Relaxed point defects in Ba3Sr2O8F2 (C2/m)

Each is one defect in a periodic cell, named by the atoms that it adds and removes. Nearby atoms may have rearranged, and its site needn't be the most stable one. Unless it was free, the lattice is the bulk crystal's, which may come from another functional.

F in place of one Ba atom (Ba23F17O64Sr16, charge -1), loosely relaxed in r2SCAN:
120
Lattice="-7.6776 7.5695 0.0663 -7.6776 -7.5695 0.0663 -3.0716 0 16.5041" pbc="T T T"
Ba -11.548 -1.862 0.106
Ba -7.645 0.004 0.099
Ba -11.543 1.863 0.105
Ba -15.302 -0.003 0.195
O -6.206 -5.575 1.212
O -6.208 5.573 1.208
O -9.975 -3.705 1.376
O -6.096 -1.909 1.39
O -9.913 -0.002 1.415
O -2.254 -0.002 1.355
O -6.096 1.907 1.39
O -9.975 3.705 1.377
O -7.497 -5.594 1.923
O -3.624 -0.001 1.924
O -7.498 5.593 1.921
O -11.252 -3.754 2.134
O -7.377 -1.894 2.14
O -11.23 -0.001 2.11
O -7.378 1.891 2.14
O -11.253 3.755 2.134
Ba -9.682 -5.638 3.364
Ba -5.874 -4.076 3.38
Ba -5.878 4.071 3.371
Ba -9.679 5.635 3.363
Ba -9.697 -1.854 3.459
Ba -5.77 0.003 3.451
Ba -9.699 1.854 3.459
O -4.389 -2.155 4.619
O -4.391 2.154 4.62
O -8.113 -3.765 4.723
O -8.075 -0.001 4.749
O -8.114 3.764 4.723
O -11.888 -2.004 4.918
O -2.864 -0.003 4.897
O -11.887 2.007 4.917
O -1.477 0 5.202
F -14.405 0 5.257
O -9.35 0.001 5.535
O -9.276 -3.925 5.628
O -5.42 -1.827 5.579
O -5.42 1.821 5.582
O -9.277 3.924 5.628
O -13.029 -2.259 5.782
O -13.026 2.26 5.78
Sr -11.997 0.004 6.479
Sr -7.709 -5.745 6.58
Sr -7.968 -1.899 6.636
Sr -7.967 1.899 6.634
Sr -7.714 5.745 6.582
Sr -11.538 -3.892 6.701
Sr -11.54 3.886 6.698
Sr -4.213 -0.003 6.881
F -6.583 -3.722 7.54
F -10.372 -1.876 7.529
F -6.6 0.001 7.545
F -10.371 1.876 7.53
F -6.583 3.722 7.539
F -10.3 -5.842 7.587
F -10.304 5.836 7.587
F -14.179 0 7.772
F -7.949 -5.673 9.097
F -11.752 -3.84 9.138
F -7.992 -1.87 9.109
F -11.815 0 9.099
F -7.993 1.871 9.107
F -11.751 3.837 9.137
F -7.948 5.672 9.098
F -4.168 0 9.249
Sr -10.39 -5.681 10.041
Sr -6.632 -3.775 9.963
Sr -10.483 -1.872 9.964
Sr -6.668 -0.001 10.042
Sr -10.483 1.87 9.968
Sr -6.631 3.775 9.962
Sr -10.391 5.681 10.039
Sr -14.3 0 10.115
O -5.195 -1.916 11.041
O -5.196 1.915 11.04
O -9.018 -3.755 11.057
O -12.855 -1.917 11.101
O -9.029 -0.002 11.064
O -12.855 1.917 11.1
O -9.018 3.755 11.055
O -16.662 -0.001 11.17
O -2.564 -0.001 11.839
O -10.259 -3.79 11.885
O -14.108 -1.919 11.912
O -6.435 -1.882 11.873
O -10.285 -0.001 11.864
O -14.109 1.919 11.912
O -6.436 1.882 11.871
O -10.258 3.792 11.884
Ba -8.694 -5.664 13.19
Ba -12.547 -3.791 13.193
Ba -8.708 -1.888 13.156
Ba -12.552 0.003 13.194
Ba -4.845 0.001 13.16
Ba -8.71 1.889 13.156
Ba -12.544 3.786 13.194
Ba -8.695 5.662 13.192
O -10.99 -5.656 14.505
O -7.152 -3.785 14.476
O -11.004 -1.85 14.497
O -14.827 -0.001 14.55
O -7.15 -0.002 14.494
O -11.003 1.849 14.498
O -7.15 3.786 14.476
O -10.99 5.655 14.505
O -12.301 -5.674 15.209
O -8.465 -3.762 15.175
O -12.32 -1.845 15.195
O -16.154 -0.001 15.223
O -8.467 -0.002 15.187
O -12.32 1.846 15.196
O -8.464 3.762 15.174
O -12.301 5.673 15.209
Ba -10.771 -3.718 16.52
Ba -6.9 -1.91 16.515
Ba -6.903 1.908 16.516
Ba -10.769 3.717 16.522

F in place of one Ba atom (Ba23F17O64Sr16, charge -3), relaxed in r2SCAN:
120
Lattice="-7.6776 7.5695 0.0663 -7.6776 -7.5695 0.0663 -3.0716 0 16.5041" pbc="T T T"
Ba -3.81 1.84 0.045
Ba -7.675 -4.286 0.068
Ba -3.818 -1.915 0.082
Ba -7.702 -0.094 0.075
F -7.126 -6.95 0.377
O -9.955 -3.797 1.395
O -6.113 -1.822 1.449
O -10.006 -0.007 1.384
O -2.274 0.019 1.417
O -6.141 1.837 1.392
O -10 3.711 1.38
O -6.066 5.323 1.468
O -5.918 -5.146 1.782
O -11.312 -0.047 2.093
O -3.589 0.012 2.144
O -7.449 1.85 2.113
O -11.223 -3.862 2.177
O -7.419 -1.817 2.169
O -11.195 3.891 2.249
O -7.376 5.361 2.174
O -7.252 -5.223 2.451
Ba -13.826 0.038 2.833
Ba -9.633 -5.671 3.44
Ba -9.733 -1.891 3.427
Ba -5.856 0.051 3.428
Ba -9.777 1.886 3.43
Ba -9.628 5.71 3.421
Ba -5.834 3.727 3.494
Ba -5.791 -3.549 3.648
O -12.091 -1.789 4.713
O -8.165 -3.668 4.826
O -4.194 -1.729 4.847
O -15.708 0.01 4.786
O -8.14 0.011 4.764
O -12.05 1.885 4.789
O -4.232 1.883 4.792
O -8.167 3.706 4.764
O -9.412 0.009 5.546
O -1.615 0.04 5.461
O -5.478 1.884 5.624
O -9.382 3.818 5.619
O -9.4 -3.754 5.651
O -13.182 -2.043 5.708
O -5.423 -1.786 5.705
O -13.163 2.076 5.77
Sr -11.875 0.019 6.543
Sr -7.865 -5.638 6.593
Sr -4.023 0.052 6.638
Sr -7.956 1.882 6.631
Sr -7.885 5.692 6.584
Sr -11.708 -3.781 6.674
Sr -7.963 -1.836 6.659
Sr -11.675 3.828 6.695
F -6.606 -3.708 7.542
F -10.431 -1.833 7.538
F -10.411 1.86 7.537
F -6.629 3.767 7.525
F -10.357 -5.668 7.597
F -14.27 0.009 7.562
F -6.603 0.029 7.556
F -10.365 5.731 7.59
F -7.993 -5.684 9.062
F -11.826 -3.785 9.111
F -8.026 -1.857 9.106
F -11.86 0.002 9.08
F -4.161 -0.003 9.082
F -8.029 1.859 9.099
F -11.801 3.781 9.124
F -8.015 5.691 9.057
Sr -10.512 -5.676 10.045
Sr -6.699 -3.783 9.979
Sr -10.508 -1.878 9.989
Sr -14.35 -0.003 10.016
Sr -6.62 -0.006 10.025
Sr -10.5 1.857 9.99
Sr -6.713 3.782 9.961
Sr -10.502 5.672 10.037
O -5.254 1.966 10.939
O -9.054 -3.774 11.006
O -5.227 -1.951 11.007
O -12.936 -1.893 11.01
O -12.933 1.882 11.023
O -9.053 3.773 11.024
O -16.747 -0.001 11.134
O -9.051 -0.011 11.062
O -14.188 -1.863 11.83
O -6.461 -1.905 11.849
O -2.663 -0.034 11.786
O -10.283 -3.769 11.85
O -10.31 -0.029 11.863
O -14.176 1.829 11.855
O -6.428 1.809 11.854
O -10.292 3.701 11.851
Ba -12.615 -3.73 13.137
Ba -8.783 -5.748 13.203
Ba -8.738 -1.938 13.196
Ba -12.568 -0.038 13.207
Ba -8.722 1.855 13.18
Ba -12.611 3.675 13.165
Ba -8.791 5.659 13.21
Ba -4.81 -0.073 13.353
O -11.159 -5.547 14.257
O -14.793 -0.078 14.426
O -7.218 3.787 14.429
O -11.106 5.441 14.383
O -7.222 -3.884 14.461
O -11.015 -1.921 14.497
O -7.18 -0.058 14.505
O -11.024 1.826 14.508
O -12.454 -5.558 14.991
O -12.412 5.45 15.097
O -8.506 -3.793 15.21
O -12.319 -1.933 15.216
O -16.086 -0.045 15.184
O -8.488 -0.025 15.211
O -12.339 1.816 15.217
O -8.492 3.713 15.194
Ba -10.791 3.855 16.541
Ba -14.635 -1.934 16.557
Ba -14.725 1.826 16.589

F in place of one Ba atom (Ba23F17O64Sr16, charge -2, atomic moments summing to 0.9 μB), relaxed in r2SCAN:
120
Lattice="-7.6776 7.5695 0.0663 -7.6776 -7.5695 0.0663 -3.0716 0 16.5041" pbc="T T T"
Ba -11.547 -1.858 0.127
Ba -7.647 -0.001 0.119
Ba -11.547 1.856 0.127
Ba -15.301 0 0.22
O -6.21 -5.571 1.201
O -6.21 5.571 1.201
O -9.978 -3.703 1.366
O -6.099 -1.9 1.376
O -9.917 -0.001 1.389
O -2.257 -0.001 1.359
O -6.1 1.899 1.377
O -9.978 3.702 1.366
O -7.511 -5.589 1.919
O -3.631 0 1.921
O -7.511 5.59 1.919
O -11.257 -3.757 2.123
O -7.378 -1.891 2.141
O -11.237 0.001 2.103
O -7.378 1.89 2.141
O -11.258 3.756 2.123
Ba -9.692 -5.621 3.364
Ba -5.86 -4.103 3.4
Ba -5.859 4.105 3.398
Ba -9.69 5.621 3.362
Ba -9.717 -1.849 3.452
Ba -5.763 0 3.48
Ba -9.717 1.848 3.453
O -4.418 -2.157 4.608
O -4.422 2.159 4.606
O -8.12 -3.749 4.704
O -8.085 -0.001 4.738
O -8.118 3.748 4.704
O -11.854 -2.018 4.925
O -2.896 -0.002 4.889
O -11.855 2.017 4.925
F -14.461 0 5.218
O -1.521 -0.001 5.201
O -9.351 0.001 5.538
O -9.264 -3.965 5.63
O -5.427 -1.801 5.607
O -5.428 1.797 5.609
O -9.265 3.962 5.629
O -13.023 -2.266 5.81
O -13.024 2.265 5.81
Sr -12.009 -0.001 6.425
Sr -7.685 -5.739 6.565
Sr -7.952 -1.908 6.621
Sr -7.95 1.907 6.621
Sr -7.684 5.738 6.564
Sr -11.533 -3.887 6.671
Sr -11.532 3.885 6.672
Sr -4.229 -0.002 6.893
F -10.334 -1.896 7.539
F -10.335 1.894 7.538
F -10.302 -5.847 7.596
F -6.601 -3.72 7.554
F -6.613 -0.001 7.562
F -6.601 3.72 7.554
F -10.301 5.844 7.596
F -14.174 -0.001 7.756
F -7.938 -5.676 9.103
F -11.754 -3.84 9.14
F -7.983 -1.871 9.122
F -11.811 -0.001 9.1
F -7.983 1.871 9.122
F -11.754 3.839 9.14
F -7.938 5.675 9.103
F -4.172 -0.001 9.268
Sr -10.384 -5.681 10.031
Sr -6.623 -3.775 9.962
Sr -10.478 -1.873 9.955
Sr -6.668 0 10.048
Sr -10.478 1.871 9.954
Sr -6.622 3.775 9.962
Sr -10.383 5.68 10.031
Sr -14.285 -0.001 10.103
O -9.016 -3.755 11.06
O -12.849 -1.918 11.109
O -5.192 -1.918 11.05
O -9.028 -0.001 11.065
O -12.849 1.917 11.109
O -5.192 1.917 11.05
O -9.016 3.753 11.059
O -16.661 0 11.172
O -2.561 0 11.844
O -10.259 -3.792 11.885
O -14.106 -1.917 11.916
O -6.432 -1.881 11.881
O -10.286 0.001 11.863
O -14.105 1.916 11.916
O -6.432 1.881 11.881
O -10.259 3.792 11.885
Ba -8.697 -5.662 13.189
Ba -12.539 -3.786 13.204
Ba -8.714 -1.889 13.155
Ba -12.544 -0.002 13.201
Ba -4.84 -0.001 13.165
Ba -8.713 1.888 13.156
Ba -12.539 3.788 13.203
Ba -8.696 5.661 13.19
O -10.989 -5.657 14.5
O -7.149 -3.787 14.468
O -11.004 -1.853 14.493
O -14.829 0 14.544
O -7.145 -0.001 14.488
O -11.004 1.851 14.493
O -7.149 3.785 14.468
O -10.99 5.656 14.5
O -12.302 -5.676 15.202
O -8.467 -3.759 15.161
O -12.323 -1.85 15.188
O -16.158 0.001 15.215
O -8.468 0 15.173
O -12.324 1.85 15.187
O -8.467 3.757 15.16
O -12.303 5.676 15.202
Ba -10.767 -3.718 16.541
Ba -6.905 -1.909 16.527
Ba -6.904 1.91 16.527
Ba -10.765 3.718 16.541

F in place of one Sr atom (Ba24F17O64Sr15, charge -1, atomic moments summing to 1.7 μB), loosely relaxed in r2SCAN:
120
Lattice="-7.6776 7.5695 0.0663 -7.6776 -7.5695 0.0663 -3.0716 0 16.5041" pbc="T T T"
Ba -11.538 1.892 0.109
Ba -15.314 -0.015 0.22
O -6.168 -1.871 1.323
O -2.296 -0.028 1.346
O -6.193 1.793 1.337
O -6.117 -5.646 1.435
O -10.03 -3.882 1.356
O -10.003 -0.044 1.412
O -9.982 3.777 1.449
O -6.121 5.621 1.424
O -11.406 -0.039 1.906
O -11.361 -3.945 2.026
O -7.502 -1.884 1.994
O -7.511 1.787 2.033
O -7.423 -5.677 2.146
O -3.598 -0.043 2.066
O -7.427 5.664 2.136
O -11.274 3.755 2.19
Ba -5.984 -3.62 3.325
Ba -6.018 3.614 3.322
Ba -9.95 -2.026 3.373
Ba -5.85 0 3.416
Ba -9.72 -5.73 3.455
Ba -9.731 1.763 3.519
Ba -9.718 5.655 3.48
Ba -13.399 -0.032 3.681
O -8.17 -0.569 4.39
O -8.136 -3.902 4.714
O -12.194 -2.334 4.7
O -4.316 -1.836 4.736
F -10.97 -0.052 4.714
O -4.322 1.915 4.747
O -15.827 0 4.839
O -12.191 2.26 4.8
O -8.15 3.783 4.789
O -8.271 0.4 5.393
O -9.372 -3.732 5.515
O -13.35 -2.11 5.48
O -1.741 0.026 5.5
O -5.574 1.906 5.538
O -5.536 -1.918 5.59
O -13.228 1.988 5.634
O -9.415 3.836 5.554
Sr -7.922 -1.839 6.647
Sr -4.142 0.031 6.628
Sr -8.07 -5.631 6.694
Sr -11.763 -3.703 6.748
Sr -7.992 5.738 6.673
Sr -7.873 2.12 6.848
Sr -11.746 3.802 6.774
F -6.63 -3.77 7.535
F -10.471 -5.654 7.576
F -10.178 -2.091 7.591
F -14.524 0.058 7.592
F -6.51 0.074 7.603
F -6.525 3.943 7.628
F -10.432 5.723 7.581
F -10.165 2.201 7.673
F -4.141 0.009 9.107
F -8.054 -5.629 9.155
F -11.856 -3.768 9.218
F -7.93 -1.837 9.15
F -11.9 3.837 9.2
F -8.026 5.691 9.159
F -11.863 0.009 9.285
F -7.896 1.935 9.254
Sr -10.479 -1.837 9.947
Sr -10.486 -5.665 10.043
Sr -6.67 -3.765 10
Sr -14.263 0.038 9.976
Sr -6.605 0.015 10.033
Sr -10.536 1.883 9.993
Sr -10.477 5.692 10.042
Sr -6.633 3.839 10.069
O -9.055 -3.754 11.077
O -12.895 -1.856 11.149
O -5.194 -1.886 11.077
O -9.058 0.02 11.079
O -5.192 1.916 11.078
O -12.895 1.953 11.135
O -9.059 3.783 11.091
O -16.718 0.005 11.171
O -2.62 0.003 11.845
O -10.29 -3.798 11.909
O -6.446 -1.892 11.887
O -10.284 -0.004 11.93
O -14.146 1.89 11.941
O -6.42 1.875 11.923
O -10.296 3.8 11.923
O -14.134 -1.916 11.979
Ba -8.718 -5.683 13.172
Ba -12.554 -3.803 13.215
Ba -8.734 -1.899 13.158
Ba -12.581 0.004 13.178
Ba -4.875 -0.021 13.182
Ba -8.729 1.875 13.16
Ba -12.577 3.792 13.204
Ba -8.733 5.681 13.175
O -7.183 -3.783 14.491
O -11.029 -1.93 14.514
O -7.185 -0.051 14.474
O -11.025 1.904 14.521
O -7.194 3.745 14.478
O -10.995 -5.707 14.55
O -14.841 -0.005 14.581
O -10.997 5.657 14.571
O -8.49 -3.791 15.203
O -12.349 -1.93 15.204
O -8.497 -0.035 15.179
O -12.342 1.909 15.216
O -8.502 3.751 15.191
O -12.307 -5.71 15.252
O -16.171 -0.002 15.251
O -12.307 5.681 15.275
Ba -10.773 -3.821 16.544
Ba -6.928 -1.911 16.525
Ba -10.817 -0.034 16.512
Ba -6.944 1.81 16.475
Ba -14.63 -1.933 16.559
Ba -10.785 3.773 16.557

F in place of one O atom (Ba24F17O63Sr16, charge +1), loosely relaxed in r2SCAN:
120
Lattice="-7.6776 7.5695 0.0663 -7.6776 -7.5695 0.0663 -3.0716 0 16.5041" pbc="T T T"
Ba -0.006 0 0.002
O -6.131 -5.675 1.404
O -9.96 -3.784 1.429
O -6.106 -1.897 1.415
O -9.912 -0.002 1.414
O -2.269 -0.003 1.417
O -6.106 1.895 1.415
O -9.962 3.782 1.428
O -6.131 5.674 1.405
O -11.271 -3.748 2.136
O -7.425 -1.9 2.103
O -11.204 -0.001 2.133
O -3.609 -0.001 2.065
O -7.426 1.9 2.103
O -11.274 3.744 2.133
O -7.41 -5.717 2.168
O -7.411 5.716 2.167
Ba -9.78 -5.599 3.4
Ba -5.889 -3.782 3.437
Ba -13.376 0.001 3.416
Ba -5.881 0 3.414
Ba -5.889 3.781 3.436
Ba -9.785 5.591 3.397
Ba -9.682 -1.883 3.469
Ba -9.682 1.88 3.468
F -15.815 -0.024 4.568
O -8.155 -3.85 4.765
O -11.985 -1.939 4.815
O -4.287 -1.829 4.75
O -8.128 -0.002 4.791
O -4.286 1.828 4.752
O -11.986 1.94 4.816
O -8.157 3.847 4.764
O -5.563 -1.935 5.519
O -9.42 0 5.54
O -1.523 0.011 5.513
O -5.563 1.933 5.519
O -9.393 -3.739 5.59
O -13.27 -1.831 5.573
O -13.27 1.83 5.574
O -9.395 3.742 5.589
Sr -7.895 -5.565 6.711
Sr -11.759 -3.806 6.667
Sr -7.975 -1.869 6.655
Sr -11.793 0 6.677
Sr -4.26 -0.002 6.656
Sr -7.976 1.871 6.654
Sr -11.76 3.805 6.668
Sr -7.899 5.57 6.708
F -10.388 -5.772 7.488
F -6.56 -3.718 7.533
F -10.437 -1.886 7.547
F -14.32 0.001 7.544
F -6.611 0 7.53
F -10.437 1.886 7.547
F -6.563 3.721 7.531
F -10.391 5.768 7.491
F -7.985 -5.652 9.11
F -11.812 -3.821 9.104
F -8.019 -1.878 9.097
F -11.868 0 9.117
F -4.195 0 9.076
F -8.019 1.878 9.097
F -11.812 3.818 9.106
F -7.986 5.654 9.108
Sr -10.485 -5.689 10.002
Sr -6.649 -3.759 10.005
Sr -10.509 -1.894 10.009
Sr -14.326 0 10.047
Sr -6.674 0 10.009
Sr -10.508 1.893 10.009
Sr -6.65 3.76 10.003
Sr -10.486 5.688 10.002
O -5.204 -1.889 11.042
O -5.204 1.889 11.042
O -9.053 3.784 11.05
O -9.052 -3.784 11.05
O -12.887 -1.908 11.08
O -16.712 -0.001 11.129
O -9.055 -0.001 11.066
O -12.887 1.907 11.08
O -2.61 0 11.806
O -10.289 -3.787 11.884
O -14.119 -1.894 11.921
O -6.45 -1.889 11.864
O -10.3 0 11.887
O -14.119 1.894 11.922
O -6.45 1.889 11.863
O -10.289 3.787 11.884
Ba -4.874 0 13.14
Ba -8.717 -5.676 13.162
Ba -12.556 -3.784 13.202
Ba -8.724 -1.894 13.158
Ba -12.558 0 13.195
Ba -8.724 1.893 13.159
Ba -12.556 3.783 13.204
Ba -8.717 5.675 13.162
O -11.003 -5.677 14.538
O -7.166 -3.784 14.494
O -10.993 -1.9 14.535
O -7.161 -0.002 14.497
O -10.993 1.899 14.534
O -7.165 3.784 14.494
O -11.003 5.676 14.538
O -14.841 -0.002 14.556
O -8.47 -3.784 15.209
O -12.302 -1.884 15.24
O -8.474 -0.001 15.198
O -12.302 1.884 15.24
O -8.47 3.784 15.21
O -12.307 -5.676 15.255
O -16.142 -0.001 15.281
O -12.308 5.676 15.254
Ba -6.924 -1.892 16.504
Ba -6.924 1.891 16.506
Ba -10.74 -3.783 16.562
Ba -14.58 -1.895 16.575
Ba -10.733 0.001 16.556
Ba -14.581 1.893 16.573
Ba -10.741 3.781 16.562

F in place of one O atom (Ba24F17O63Sr16, charge -1), relaxed in r2SCAN:
120
Lattice="-7.6776 7.5695 0.0663 -7.6776 -7.5695 0.0663 -3.0716 0 16.5041" pbc="T T T"
Ba -11.509 -1.895 0.107
Ba -11.509 1.895 0.107
O -6.126 -5.688 1.386
O -9.974 -3.813 1.408
O -6.136 -1.883 1.408
O -9.957 -0.001 1.426
O -2.299 -0.001 1.362
O -6.136 1.882 1.408
O -9.975 3.812 1.408
O -6.126 5.687 1.386
O -3.635 0 2.04
O -7.441 -5.679 2.087
O -11.284 -3.799 2.114
O -7.456 -1.911 2.093
O -11.267 0 2.133
O -7.455 1.911 2.093
O -11.286 3.799 2.115
O -7.441 5.68 2.087
Ba -5.879 -3.79 3.425
Ba -5.879 3.788 3.424
Ba -9.748 -5.69 3.456
Ba -9.683 -1.897 3.486
Ba -13.562 0 3.491
Ba -6.066 0 3.537
Ba -9.683 1.896 3.484
Ba -9.749 5.689 3.455
O -8.15 -3.871 4.7
O -4.344 -1.866 4.71
O -4.344 1.864 4.709
O -8.151 3.87 4.7
O -11.975 -1.858 4.75
O -15.829 -0.001 4.805
O -11.975 1.856 4.751
O -8.529 -0.001 4.956
O -5.605 -1.879 5.511
O -1.713 0 5.503
O -5.604 1.878 5.511
O -9.357 -3.751 5.574
O -13.209 -1.885 5.588
O -13.21 1.885 5.588
O -9.358 3.748 5.575
Sr -7.944 -5.661 6.616
Sr -11.843 -3.839 6.642
Sr -4.092 0 6.598
Sr -11.844 3.838 6.642
Sr -7.944 5.66 6.616
Sr -8.013 -1.793 6.71
Sr -11.802 -0.001 6.696
Sr -8.012 1.79 6.71
F -10.522 -1.997 7.375
F -10.522 1.996 7.375
F -10.43 -5.676 7.535
F -6.56 -3.794 7.479
F -6.444 -0.002 7.515
F -6.56 3.792 7.478
F -10.43 5.675 7.535
F -14.268 0 7.554
F -9.167 -0.001 8.239
F -7.987 -5.69 9.079
F -11.791 -3.727 9.124
F -11.922 0 9.104
F -4.111 0 9.061
F -11.792 3.727 9.124
F -7.987 5.689 9.079
F -7.891 -2.065 9.154
F -7.891 2.064 9.154
Sr -10.322 -1.79 9.82
Sr -10.323 1.79 9.82
Sr -6.727 -0.001 9.92
Sr -10.482 -5.657 10.005
Sr -6.549 -3.855 9.962
Sr -14.321 0 10.031
Sr -6.548 3.854 9.963
Sr -10.482 5.657 10.005
O -9.072 -3.723 11.033
O -5.211 -1.867 10.985
O -5.211 1.865 10.985
O -9.072 3.722 11.033
O -12.835 -1.85 11.139
O -16.713 0 11.122
O -12.835 1.85 11.139
O -8.898 -0.001 11.21
O -10.278 0 11.771
O -2.595 0.001 11.824
O -10.263 -3.872 11.928
O -6.414 -1.955 11.866
O -14.119 -1.869 11.908
O -14.119 1.87 11.908
O -6.414 1.955 11.865
O -10.263 3.873 11.927
Ba -8.718 -1.916 13.145
Ba -4.896 0 13.086
Ba -8.718 1.915 13.145
Ba -8.695 -5.691 13.171
Ba -12.541 -3.771 13.192
Ba -12.524 0 13.194
Ba -12.542 3.771 13.193
Ba -8.695 5.691 13.171
O -10.999 -5.688 14.524
O -7.162 -3.788 14.5
O -10.987 -1.883 14.541
O -7.163 -0.001 14.489
O -10.987 1.882 14.541
O -7.162 3.788 14.5
O -11 5.687 14.524
O -14.81 0 14.591
O -12.316 -5.682 15.223
O -8.47 -3.804 15.215
O -12.304 -1.896 15.235
O -8.488 0 15.17
O -12.305 1.896 15.235
O -8.469 3.804 15.215
O -12.316 5.683 15.223
O -16.138 0.001 15.267
Ba -6.933 -1.883 16.524
Ba -3.086 -0.001 16.489
Ba -6.933 1.882 16.524
Ba -10.757 -3.793 16.563
Ba -10.748 0.001 16.568
Ba -10.757 3.793 16.564
